Relaxed structures from a DFT study of a free-standing (001) film of 6 cation layers cut from antipolar orthorhombic (Pbca) Hf0.5Zr0.5O2; indexed on a 10.0 × 5.2 × 5.1 Å cell, Hf and Zr in alternate planes, bare

They can include metastable forms, forms that only their symmetry keeps from distorting, and reference structures, such as a clean host or a free molecule. Many lattices were held, and may come from another functional. Learned potentials proposed many of the starting structures, and made any amorphous part.

A film (12 Hf, 48 O and 12 Zr atoms), relaxed in r2SCAN+rVV10:
72
Lattice="5.238 0 0 0 10.0239 0 0 0 29" pbc="T T F"
O 1.535 5.025 7.025
O 4.215 10.01 7.02
O 1.824 1.904 7.671
O 4.45 3.066 7.756
Hf 5.237 1.307 8.193
Zr 2.588 3.661 8.151
Zr 3.021 8.993 8.218
Hf 0.401 6.039 8.28
O 4.58 7.836 8.744
O 1.955 7.174 8.812
O 3.943 5.238 9.316
O 1.326 9.807 9.295
O 3.857 0.255 9.523
O 1.249 4.745 9.541
O 0.561 2.055 10.187
O 3.157 2.911 10.213
Hf 2.359 1.136 10.741
Zr 4.968 3.817 10.724
Hf 2.491 6.153 10.674
Zr 5.112 8.825 10.668
O 0.682 7.074 11.308
O 3.295 7.913 11.279
O 1.252 9.765 11.943
O 3.985 0.217 11.971
O 1.369 4.777 11.987
O 3.879 5.249 11.958
O 1.941 2.046 12.652
O 4.572 2.907 12.676
Hf 0.203 6.129 13.213
Zr 2.821 8.84 13.213
Hf 0.152 1.127 13.26
Zr 2.768 3.821 13.256
O 1.975 7.078 13.841
O 4.608 7.901 13.81
O 3.86 0.216 14.508
O 1.239 4.771 14.523
O 3.975 5.228 14.492
O 1.358 9.784 14.478
O 0.622 2.066 15.159
O 3.226 2.889 15.19
Hf 2.444 6.137 15.74
Zr 5.069 8.832 15.744
Hf 2.394 1.117 15.788
Zr 5.013 3.827 15.787
O 0.657 7.057 16.349
O 3.264 7.918 16.324
O 3.955 0.236 17.043
O 3.85 5.228 17.03
O 1.228 9.788 17.013
O 1.344 4.752 17.056
O 1.914 2.061 17.692
O 4.539 2.899 17.721
Hf 0.105 1.139 18.326
Zr 2.722 3.811 18.333
Hf 0.238 6.145 18.259
Zr 2.869 8.826 18.276
O 2.037 7.063 18.812
O 4.679 7.92 18.788
O 3.979 5.264 19.477
O 1.348 9.753 19.459
O 3.892 0.222 19.684
O 1.271 4.791 19.706
O 0.643 2.159 20.189
O 3.255 2.821 20.254
Hf 2.197 1.022 20.72
Zr 4.816 3.976 20.781
Hf 2.6 6.315 20.808
Zr 0.01 8.669 20.849
O 3.386 8.075 21.244
O 0.775 6.913 21.328
O 1.063 0.01 21.975
O 3.621 4.995 21.98

A film (12 Hf, 48 O and 12 Zr atoms), relaxed in r2SCAN+rVV10:
72
Lattice="5.238 0 0 0 10.0239 0 0 0 29" pbc="T T F"
O 4.218 5.097 7.016
O 1.534 9.941 7.014
O 4.064 2.093 7.439
O 1.442 2.879 7.458
Zr 3.11 3.676 8.044
Hf 0.478 1.308 8.088
Hf 0.028 6.111 8.307
Zr 2.646 8.916 8.255
O 1.906 7.103 8.69
O 4.536 7.928 8.657
O 3.85 0.216 9.381
O 1.229 4.806 9.407
O 3.955 5.231 9.545
O 1.35 9.821 9.533
O 0.744 2.122 10.061
O 3.358 2.87 10.079
Hf 2.398 6.134 10.658
Zr 5.021 8.883 10.65
Hf 2.484 1.155 10.751
Zr 5.101 3.831 10.76
O 3.221 7.925 11.245
O 0.613 7.096 11.273
O 3.994 0.237 11.958
O 1.371 4.802 11.978
O 3.853 5.255 12.013
O 1.239 9.801 11.996
O 1.968 2.104 12.619
O 4.601 2.902 12.663
Hf 0.172 6.168 13.205
Zr 2.789 8.849 13.204
Hf 0.191 1.136 13.271
Zr 2.801 3.854 13.274
O 1.968 7.101 13.84
O 4.602 7.929 13.806
O 3.872 0.241 14.497
O 1.251 4.798 14.513
O 3.994 5.26 14.523
O 1.376 9.802 14.507
O 0.659 2.095 15.156
O 3.26 2.911 15.193
Hf 2.452 6.162 15.745
Zr 5.076 8.857 15.747
Hf 2.42 1.139 15.796
Zr 5.041 3.852 15.795
O 3.272 7.942 16.329
O 0.666 7.084 16.354
O 3.975 0.258 17.045
O 3.864 5.252 17.042
O 1.242 9.814 17.024
O 1.363 4.779 17.059
O 1.937 2.087 17.697
O 4.562 2.923 17.726
Hf 0.127 1.163 18.332
Zr 2.745 3.838 18.338
Hf 0.253 6.173 18.264
Zr 2.883 8.851 18.281
O 2.054 7.089 18.817
O 4.695 7.947 18.793
O 3.998 5.291 19.486
O 1.368 9.779 19.467
O 3.911 0.249 19.687
O 1.291 4.818 19.71
O 0.665 2.186 20.194
O 3.277 2.848 20.26
Hf 2.217 1.049 20.727
Zr 4.836 4.004 20.788
Hf 2.618 6.341 20.814
Zr 0.029 8.695 20.855
O 3.404 8.102 21.249
O 0.793 6.938 21.333
O 1.081 0.037 21.98
O 3.64 5.021 21.986

A film (12 Hf, 48 O and 12 Zr atoms), relaxed in r2SCAN+rVV10:
72
Lattice="5.238 0 0 0 10.0239 0 0 0 29" pbc="T T F"
O 4.208 5.103 7.011
O 1.521 9.943 7.008
O 4.057 2.098 7.432
O 1.436 2.88 7.454
Zr 3.102 3.679 8.039
Hf 0.469 1.311 8.084
Zr 2.637 8.92 8.248
Hf 0.02 6.115 8.301
O 1.897 7.108 8.685
O 4.527 7.931 8.652
O 3.845 0.221 9.369
O 1.224 4.809 9.396
O 3.95 5.236 9.542
O 1.345 9.825 9.529
O 0.74 2.125 10.056
O 3.355 2.874 10.073
Zr 5.014 8.888 10.643
Hf 2.483 1.16 10.744
Hf 2.39 6.138 10.65
Zr 5.1 3.834 10.753
O 3.213 7.928 11.24
O 0.604 7.102 11.268
O 3.994 0.241 11.944
O 1.37 4.807 11.967
O 3.848 5.258 12.011
O 1.236 9.806 11.993
O 1.973 2.11 12.613
O 4.605 2.905 12.658
Hf 0.16 6.169 13.197
Zr 2.777 8.855 13.196
Hf 0.198 1.141 13.266
Zr 2.808 3.858 13.272
O 1.945 7.111 13.843
O 4.582 7.93 13.803
O 3.866 0.252 14.464
O 1.245 4.797 14.484
O 3.995 5.264 14.535
O 1.378 9.809 14.517
O 0.678 2.099 15.156
O 3.278 2.919 15.197
Hf 2.425 6.153 15.734
Zr 5.053 8.87 15.727
Hf 2.463 1.157 15.803
Zr 5.084 3.843 15.803
O 3.255 7.917 16.341
O 0.65 7.122 16.388
O 4.013 0.246 16.989
O 1.387 4.794 17.007
O 1.253 9.819 17.033
O 3.867 5.253 17.056
O 2.018 2.089 17.732
O 4.647 2.916 17.759
Zr 2.76 8.845 18.246
Hf 0.233 1.126 18.349
Hf 0.139 6.172 18.256
Zr 2.847 3.875 18.357
O 1.883 7.136 18.943
O 4.505 7.885 18.928
O 3.911 0.223 19.457
O 1.277 4.812 19.471
O 4.015 5.232 19.631
O 1.398 9.82 19.604
O 0.726 2.096 20.314
O 3.334 2.919 20.348
Hf 2.603 1.102 20.699
Zr 5.224 3.907 20.753
Hf 2.154 6.322 20.915
Zr 4.758 8.69 20.961
O 1.187 7.891 21.546
O 3.804 7.108 21.568
O 3.651 0.089 21.989
O 1.103 4.929 21.992
